Relaxed structures from a DFT study of the aqueous cleavage of the Si-N bond of Si(OH)3-NH2 (a cluster model of silicon nitride) by water; 3 further explicit waters

They can include metastable forms and fragments. Learned potentials proposed many of the starting structures.

The reactants' complex (13 H, 1 N, 7 O and 1 Si atoms, singlet), relaxed in B3LYP-D4 in a continuum of water:
22
pbc="F F F"
O 0.31 1.94 0.949
Si -0.216 0.689 1.858
O -0.183 1.175 3.428
O 0.721 -0.648 1.747
N -1.819 0.281 1.374
O -1.532 -0.516 -1.311
O 0.727 -1.897 -0.686
O 2.553 -0.189 -1.839
O 0.362 1.52 -1.707
H 0.35 1.819 -0.042
H 0.662 1.467 3.804
H 0.758 -1.139 0.888
H -2.495 1.047 1.355
H -2.249 -0.517 1.844
H -2.358 -0.802 -1.728
H -0.143 -1.569 -1.025
H 0.686 -2.864 -0.714
H -1.76 -0.251 -0.376
H 1.996 -0.922 -1.488
H 2.813 -0.471 -2.729
H -0.363 0.861 -1.76
H 1.18 0.986 -1.841

The products' complex (13 H, 1 N, 7 O and 1 Si atoms, singlet), relaxed in B3LYP-D4 in a continuum of water:
22
pbc="F F F"
O -1.091 1.725 -0.052
Si -0.706 0.662 -1.237
O -0.736 1.472 -2.664
O -1.778 -0.572 -1.32
N 2.745 1.636 -0.261
O 1.052 -2.265 0.409
O -1.675 0.436 2.271
O 0.79 0.046 -1.044
O -1.578 -2.013 1.009
H -1.292 1.331 0.838
H -1.529 1.98 -2.89
H -1.834 -1.161 -0.529
H 3.658 1.336 -0.612
H 2.61 2.6 -0.577
H 2.817 1.669 0.76
H 1.285 -2.996 -0.183
H -1.659 -0.498 1.955
H -0.97 0.492 2.933
H 1.023 -1.463 -0.17
H 1.556 0.677 -0.742
H -0.629 -2.271 0.871
H -2.058 -2.824 1.236

An intermediate (13 H, 1 N, 7 O and 1 Si atoms, singlet), relaxed in B3LYP-D4 in a continuum of water:
22
pbc="F F F"
O 0.394 2.007 1.231
Si 0.277 1.162 -0.216
O -1.172 0.494 -0.668
O 1.503 1.352 -1.348
N -0.429 2.857 -0.95
O -1.804 -2.215 -0.242
O -0.629 -1.71 2.268
O 0.904 -0.357 0.44
O 0.806 -2.533 -1.231
H 0.69 1.473 1.983
H -1.339 -0.46 -0.494
H 2.134 0.619 -1.382
H -0.653 2.774 -1.946
H -1.288 3.148 -0.476
H 0.238 3.628 -0.859
H -0.973 -2.525 -0.665
H -0.045 -1.165 1.683
H -1.567 -2.17 0.71
H -1.108 -1.068 2.813
H 1.796 -0.298 0.814
H 0.942 -1.76 -0.627
H 1.324 -3.253 -0.84

An intermediate (13 H, 1 N, 7 O and 1 Si atoms, singlet), relaxed in B3LYP-D4 in a continuum of water:
22
pbc="F F F"
O 0.64 0.851 -0.715
Si 0.228 0.843 0.866
O 1.282 0.232 1.998
O -1.195 1.548 1.358
N 1.08 2.561 1.097
O -2.333 -1.018 -1.198
O -0.647 -0.847 0.781
O 0.789 -2.665 -0.407
O -0.01 -1.1 -2.268
H 0.394 0.087 -1.354
H 1.143 -0.681 2.288
H -1.958 0.967 1.488
H 0.662 3.276 0.495
H 1.014 2.907 2.06
H -2.785 -0.189 -1.414
H -1.415 -0.875 0.115
H -0.043 -1.601 0.462
H 2.077 2.526 0.862
H 1.744 -2.579 -0.268
H 0.581 -2.136 -1.259
H -1.493 -1.041 -1.785
H 0.243 -1.065 -3.201
